Relaxed crystal structures

YOBr (P4/nmm), relaxed in vdW-DF3-opt2:
{"group": "P4/nmm", "origin": 2, "cell": {"a": 3.83, "c": 8.091}, "sites": [["Y", "2c", 0.25, 0.25, 0.1399], ["O", "2a", 0.75, 0.25, 0], ["Br", "2c", 0.25, 0.25, 0.6602]]}

YOI (P4/nmm), relaxed in vdW-DF3-opt2:
{"group": "P4/nmm", "origin": 2, "cell": {"a": 3.918, "c": 9.135}, "sites": [["Y", "2c", 0.25, 0.25, 0.1194], ["O", "2a", 0.75, 0.25, 0], ["I", "2c", 0.25, 0.25, 0.6738]]}

LuOI (P4/nmm), relaxed in vdW-DF3-opt2:
{"group": "P4/nmm", "origin": 2, "cell": {"a": 3.849, "c": 9.126}, "sites": [["Lu", "2c", 0.25, 0.25, 0.1176], ["O", "2a", 0.75, 0.25, 0], ["I", "2c", 0.25, 0.25, 0.6763]]}

ScOBr (Pmmn), relaxed in vdW-DF3-opt2:
{"group": "Pmmn", "origin": 2, "cell": {"a": 3.544, "b": 3.943, "c": 8.626}, "sites": [["Sc", "2b", 0.25, 0.75, 0.1069], ["O", "2a", 0.25, 0.25, 0.0324], ["Br", "2a", 0.75, 0.75, 0.3361]]}

LuOBr (P4/nmm), relaxed in vdW-DF3-opt2:
{"group": "P4/nmm", "origin": 2, "cell": {"a": 3.755, "c": 8.299}, "sites": [["Lu", "2c", 0.25, 0.25, 0.1346], ["O", "2a", 0.75, 0.25, 0], ["Br", "2c", 0.25, 0.25, 0.6683]]}

YOBr (R-3m), relaxed in vdW-DF3-opt2:
{"group": "R-3m", "cell": {"a": 3.816, "c": 29.645}, "sites": [["Y", "6c", 0, 0, 0.2146], ["O", "6c", 0, 0, 0.1379], ["Br", "6c", 0, 0, 0.3872]]}

ScOCl (Pmmn), relaxed in vdW-DF3-opt2:
{"group": "Pmmn", "origin": 2, "cell": {"a": 3.457, "b": 3.948, "c": 8.072}, "sites": [["Sc", "2b", 0.25, 0.75, 0.1166], ["O", "2a", 0.25, 0.25, 0.0389], ["Cl", "2a", 0.75, 0.75, 0.3406]]}

ScOCl (R-3m), relaxed in vdW-DF3-opt2:
{"group": "R-3m", "cell": {"a": 3.515, "c": 27.224}, "sites": [["Sc", "6c", 0, 0, 0.2157], ["O", "6c", 0, 0, 0.1371], ["Cl", "6c", 0, 0, 0.389]]}

ScOF (P21/c), relaxed in vdW-DF3-opt2:
{"group": "P2_1/c", "cell": {"a": 5.166, "b": 5.145, "c": 5.234, "beta": 99.71}, "sites": [["Sc", "4e", 0.3081, 0.0276, 0.2125], ["O", "4e", 0.4555, 0.754, 0.488], ["F", "4e", 0.0582, 0.3286, 0.3385]]}

YOCl (P4/nmm), relaxed in vdW-DF3-opt2:
{"group": "P4/nmm", "origin": 2, "cell": {"a": 3.885, "c": 6.624}, "sites": [["Y", "2c", 0.25, 0.25, 0.168], ["O", "2a", 0.75, 0.25, 0], ["Cl", "2c", 0.25, 0.25, 0.6277]]}

ScOBr (Pmmn), relaxed in r2SCAN:
{"group": "Pmmn", "origin": 2, "cell": {"a": 3.556, "b": 3.948, "c": 8.943}, "sites": [["Sc", "2b", 0.25, 0.75, 0.103], ["O", "2a", 0.25, 0.25, 0.0306], ["Br", "2a", 0.75, 0.75, 0.3242]]}
